Relaxed structures: P-3m1 La2O3(0001) on Fdd2 Sr3As4(010)

10 cells of La2O3(0001) on 3 of Sr3As4(010), with [1-210] along [101]; the film is strained by +3.0% and −2.8% in the plane and +0.2% along its normal. The learned potential PET-MAD placed the film on the substrate, for up to three pairs of terminations. DFT then relaxed up to 6 Å on each side of the interface, with the rest of the substrate held and the rest of the film rigid, and the same atoms of each slab alone.

The interface (60 As, 60 La, 90 O and 45 Sr atoms), relaxed in r2SCAN+rVV10:
255
Lattice="2.9918 7.4358 0 -14.9591 7.4358 0 0 0 53.76" pbc="T T F"
As -7.518 4.974 7.157
As -1.534 4.974 7.157
As -10.51 12.409 7.157
Sr -4.499 3.936 7.254
Sr 1.485 3.936 7.254
Sr -7.491 11.372 7.254
As -12.013 8.73 8.374
As -6.03 8.73 8.374
As -0.046 8.73 8.374
As -12.002 6.245 8.645
As -6.018 6.245 8.645
As -0.034 6.245 8.645
Sr -8.972 7.372 8.722
Sr -2.989 7.372 8.722
Sr -11.964 14.808 8.722
As -4.571 2.442 9.988
As -13.546 9.878 9.988
As -7.562 9.878 9.988
Sr -1.609 3.7 10.065
Sr -10.584 11.135 10.065
Sr -4.6 11.135 10.065
As -9.099 6.129 11.641
As -3.116 6.129 11.641
Sr -12.139 7.476 11.573
Sr -6.155 7.476 11.573
Sr -0.172 7.476 11.573
As -12.091 13.565 11.641
As -1.482 2.44 13.01
As -10.457 9.876 13.01
As -4.474 9.876 13.01
Sr -4.48 3.718 13.052
As -7.465 4.996 13.094
As -1.482 4.996 13.094
Sr -13.455 11.154 13.052
Sr -7.472 11.154 13.052
As -10.457 12.432 13.094
Sr -9.126 7.404 14.535
Sr -3.142 7.404 14.535
Sr 2.841 7.404 14.535
As -12.077 8.713 14.478
As -6.093 8.713 14.478
As -0.109 8.713 14.478
Sr -1.646 3.686 16.042
Sr -10.622 11.122 16.042
Sr -4.638 11.122 16.042
As -4.597 4.995 16.098
As 1.387 4.995 16.098
As -7.589 12.431 16.098
As 0.014 1.278 17.482
Sr -11.96 7.436 17.524
Sr -5.976 7.436 17.524
Sr 0.008 7.436 17.524
As -8.961 8.714 17.482
As -2.978 8.714 17.482
As -8.961 6.158 17.567
As -2.978 6.158 17.567
As -11.953 13.593 17.567
As -1.605 2.441 18.951
Sr -4.638 3.75 19.007
Sr 1.345 3.75 19.007
As -10.581 9.877 18.951
As -4.597 9.877 18.951
Sr -7.63 11.186 19.007
Sr -9.126 7.468 20.514
Sr -3.142 7.468 20.514
Sr 2.841 7.468 20.514
As -12.077 6.159 20.571
As -6.093 6.159 20.571
As -0.109 6.159 20.571
As -4.474 2.44 21.955
Sr -7.472 3.718 21.997
Sr -1.488 3.718 21.997
As -4.474 4.996 22.04
As 1.51 4.996 22.04
As -13.449 9.876 21.955
As -7.465 9.876 21.955
Sr -10.464 11.154 21.997
As -7.465 12.432 22.04
As -0.118 1.271 23.385
As -9.081 8.718 23.413
As -3.113 8.728 23.416
Sr -12.055 7.385 23.479
Sr -6.199 7.391 23.493
Sr -0.186 7.372 23.469
Sr -7.585 11.149 24.913
As -10.579 12.401 24.941
Sr 1.313 3.595 25.017
Sr -4.604 3.681 24.996
As -1.585 4.953 25.036
As -7.54 5.055 25.108
Sr 2.953 7.368 26.206
As -5.987 8.697 26.323
Sr -2.977 7.429 26.352
As -0.007 8.555 26.434
As -11.957 8.422 26.451
As -0.022 6.076 26.649
As -5.949 6.235 26.637
As -9.046 13.413 26.668
Sr -8.931 7.346 27.045
Sr -10.63 10.854 27.61
Sr -4.385 10.939 27.738
As -7.464 10.106 27.767
Sr -1.611 3.645 27.903
As -4.502 2.26 28.011
As -13.631 9.457 27.955
O -9.128 7.336 29.569
O -2.681 5.186 29.72
O -0.611 2.661 29.941
O -6.77 4.358 29.9
O -11.134 10.764 29.896
O 1.215 6.186 30.08
O -5.15 8.355 30.152
La -0.107 0.343 30.548
La -4.866 5.997 30.544
La 1.524 3.897 30.618
La -1.018 6.655 30.559
La -11.125 8.308 30.61
La -7.361 8.889 30.572
La -8.731 5.319 30.819
O -12.959 6.833 30.813
La -3.383 9.666 30.932
La -2.525 3.126 31.092
O -7.504 11.163 31.093
La -9.681 12.004 31.129
O -1.204 8.856 31.322
O -7.054 6.711 32.006
O -0.681 4.764 32.122
O -3.336 7.192 32.104
O -9.612 9.423 32.081
O -4.494 4.217 32.176
O -13.094 9.404 32.188
O -1.551 1.025 32.306
O -10.485 6.389 32.277
O -11.893 12.484 32.25
O -5.011 10.633 32.439
La 1.391 6.159 33.718
La -12.68 6.935 33.696
La -8.919 7.634 33.735
La -7.212 11.349 33.7
La -0.127 2.422 33.771
La -6.436 4.641 33.771
La -2.617 5.476 33.755
La -4.947 8.354 33.77
La -0.998 9.084 33.778
La -11.349 10.558 33.758
O -9.454 12.056 34.085
O -2.324 3.178 34.322
O -7.088 9.101 34.328
O -8.579 5.38 34.447
O -0.795 6.882 34.383
O -14.795 7.583 34.433
O -3.13 9.755 34.383
O 1.538 3.935 34.497
O -4.752 6.152 34.509
O -11.056 8.336 34.498
O -0.137 2.433 36.213
O -6.42 4.664 36.213
O -2.531 5.407 36.213
O 1.359 6.151 36.213
O -12.703 6.895 36.213
O -8.814 7.638 36.213
O -4.924 8.382 36.213
O -1.035 9.125 36.213
O -11.207 10.613 36.213
O -7.318 11.356 36.213
La -2.29 3.15 36.87
La -8.573 5.38 36.87
La -4.684 6.124 36.87
La -0.794 6.868 36.87
La -14.856 7.611 36.87
La -10.966 8.355 36.87
La -7.077 9.098 36.87
La -3.188 9.842 36.87
La -13.36 11.329 36.87
La -9.471 12.073 36.87
O -4.344 3.913 38.366
O -0.454 4.656 38.366
O -10.627 6.143 38.366
O -6.737 6.887 38.366
O -2.848 7.63 38.366
O 1.042 8.374 38.366
O -13.02 9.117 38.366
O -9.131 9.861 38.366
O -5.241 10.605 38.366
O -11.524 12.835 38.366
La -0.114 2.446 39.864
La -6.396 4.677 39.864
La -2.507 5.42 39.864
La 1.382 6.164 39.864
La -12.679 6.908 39.864
La -8.79 7.651 39.864
La -4.901 8.395 39.864
La -1.011 9.138 39.864
La -11.183 10.626 39.864
La -7.294 11.369 39.864
O -2.268 3.162 40.521
O -8.551 5.393 40.521
O -4.661 6.137 40.521
O -0.772 6.88 40.521
O -14.833 7.624 40.521
O -10.944 8.367 40.521
O -7.055 9.111 40.521
O -3.165 9.854 40.521
O -13.338 11.342 40.521
O -9.448 12.085 40.521
O -0.1 2.45 42.286
O -6.383 4.681 42.286
O -2.493 5.425 42.286
O 1.396 6.168 42.286
O -12.665 6.912 42.286
O -8.776 7.655 42.286
O -4.887 8.399 42.286
O -0.997 9.142 42.286
O -11.169 10.63 42.286
O -7.28 11.373 42.286
La -2.253 3.167 42.96
La -8.536 5.398 42.96
La -4.647 6.141 42.96
La -0.758 6.885 42.96
La -14.819 7.628 42.96
La -10.93 8.372 42.96
La -7.04 9.116 42.96
La -3.151 9.859 42.96
La -13.323 11.346 42.96
La -9.434 12.09 42.96
O -1.878 0.973 44.452
O -4.271 3.947 44.452
O -0.382 4.691 44.452
O -10.554 6.178 44.452
O -6.665 6.921 44.452
O -2.775 7.665 44.452
O -12.947 9.152 44.452
O -9.058 9.896 44.452
O -5.169 10.639 44.452
O -11.451 12.87 44.452
La 0.083 2.541 46.005
La -6.2 4.772 46.005
La -2.31 5.515 46.005
La 1.579 6.259 46.005
La -12.483 7.002 46.005
La -8.593 7.746 46.005
La -4.704 8.489 46.005
La -0.814 9.233 46.005
La -10.987 10.72 46.005
La -7.097 11.464 46.005
O -2.079 3.251 46.622
O -8.362 5.482 46.622
O -4.473 6.225 46.622
O -0.583 6.969 46.622
O -14.645 7.713 46.622
O -10.756 8.456 46.622
O -6.866 9.2 46.622
O -2.977 9.943 46.622
O -13.149 11.43 46.622
O -9.26 12.174 46.622

The strained slab of P-3m1 La2O3(0001) alone (60 La and 90 O atoms), relaxed in r2SCAN+rVV10:
150
Lattice="2.9918 7.4358 0 -14.9591 7.4358 0 0 0 30.24" pbc="T T F"
O -0.307 2.332 6.888
O -2.705 5.309 6.888
O -12.871 6.798 6.903
O -5.101 8.287 6.901
O -7.491 11.266 6.91
O -8.997 7.531 7.044
O -6.606 4.548 7.056
O 1.17 6.038 7.069
O -1.223 9.01 7.067
O -11.393 10.507 7.055
La -0.04 0.097 7.576
La -2.434 3.071 7.572
La 1.392 3.765 7.581
La -8.767 5.264 7.586
La -4.831 6.043 7.571
La -1.002 6.734 7.586
La -11.163 8.236 7.58
La -7.223 9.029 7.575
La -3.39 9.708 7.588
La -9.616 12 7.578
O -0.633 4.521 9.042
O -3.021 7.505 9.047
O -4.336 3.935 9.147
O -10.78 6.031 9.06
O -6.744 6.889 9.141
O -13.183 8.995 9.051
O -9.136 9.87 9.142
O -5.413 10.478 9.056
O -11.517 12.862 9.15
O -1.938 0.966 9.152
La -0.175 2.396 10.599
La -6.414 4.663 10.591
La -2.569 5.367 10.599
La 1.368 6.151 10.59
La -12.736 6.861 10.599
La -8.811 7.634 10.59
La -4.961 8.346 10.599
La -1.028 9.122 10.59
La -11.202 10.61 10.591
La -7.351 11.321 10.599
O -8.576 5.369 11.218
O -0.798 6.856 11.205
O -10.971 8.348 11.219
O -3.191 9.83 11.21
O -13.364 11.321 11.21
O -2.309 3.126 11.294
O -4.703 6.101 11.291
O -14.872 7.589 11.291
O -7.096 9.074 11.286
O -9.487 12.05 11.285
O -0.131 2.421 13.039
O -6.413 4.652 13.039
O -2.524 5.396 13.039
O 1.365 6.139 13.039
O -12.696 6.883 13.039
O -8.807 7.627 13.039
O -4.918 8.37 13.039
O -1.028 9.114 13.039
O -11.2 10.601 13.039
O -7.311 11.345 13.039
La -2.283 3.138 13.697
La -8.566 5.369 13.697
La -4.677 6.112 13.697
La -0.788 6.856 13.697
La -14.849 7.599 13.697
La -10.96 8.343 13.697
La -7.07 9.087 13.697
La -3.181 9.83 13.697
La -13.353 11.317 13.697
La -9.464 12.061 13.697
O -4.337 3.901 15.192
O -0.448 4.644 15.192
O -10.62 6.132 15.192
O -6.73 6.875 15.192
O -2.841 7.619 15.192
O 1.048 8.362 15.192
O -13.013 9.106 15.192
O -9.124 9.85 15.192
O -5.234 10.593 15.192
O -11.517 12.824 15.192
La -0.107 2.435 16.691
La -6.39 4.665 16.691
La -2.5 5.409 16.691
La 1.389 6.153 16.691
La -12.672 6.896 16.691
La -8.783 7.64 16.691
La -4.894 8.383 16.691
La -1.004 9.127 16.691
La -11.177 10.614 16.691
La -7.287 11.357 16.691
O -2.261 3.151 17.347
O -8.544 5.381 17.347
O -4.654 6.125 17.347
O -0.765 6.869 17.347
O -14.827 7.612 17.347
O -10.937 8.356 17.347
O -7.048 9.099 17.347
O -3.158 9.843 17.347
O -13.331 11.33 17.347
O -9.441 12.074 17.347
O -0.093 2.439 19.112
O -6.376 4.669 19.112
O -2.486 5.413 19.112
O 1.403 6.157 19.112
O -12.659 6.9 19.112
O -8.769 7.644 19.112
O -4.88 8.387 19.112
O -0.99 9.131 19.112
O -11.163 10.618 19.112
O -7.273 11.361 19.112
La -2.247 3.155 19.786
La -8.53 5.386 19.786
La -4.64 6.13 19.786
La -0.751 6.873 19.786
La -14.812 7.617 19.786
La -10.923 8.36 19.786
La -7.034 9.104 19.786
La -3.144 9.848 19.786
La -13.316 11.335 19.786
La -9.427 12.078 19.786
O -1.871 0.961 21.278
O -4.264 3.935 21.278
O -0.375 4.679 21.278
O -10.547 6.166 21.278
O -6.658 6.91 21.278
O -2.768 7.653 21.278
O -12.941 9.14 21.278
O -9.051 9.884 21.278
O -5.162 10.628 21.278
O -11.445 12.858 21.278
La 0.09 2.529 22.831
La -6.193 4.76 22.831
La -2.304 5.504 22.831
La 1.586 6.247 22.831
La -12.476 6.991 22.831
La -8.586 7.734 22.831
La -4.697 8.478 22.831
La -0.808 9.222 22.831
La -10.98 10.709 22.831
La -7.09 11.452 22.831
O -2.072 3.24 23.448
O -8.355 5.47 23.448
O -4.466 6.214 23.448
O -0.577 6.957 23.448
O -14.638 7.701 23.448
O -10.749 8.445 23.448
O -6.859 9.188 23.448
O -2.97 9.932 23.448
O -13.142 11.419 23.448
O -9.253 12.162 23.448
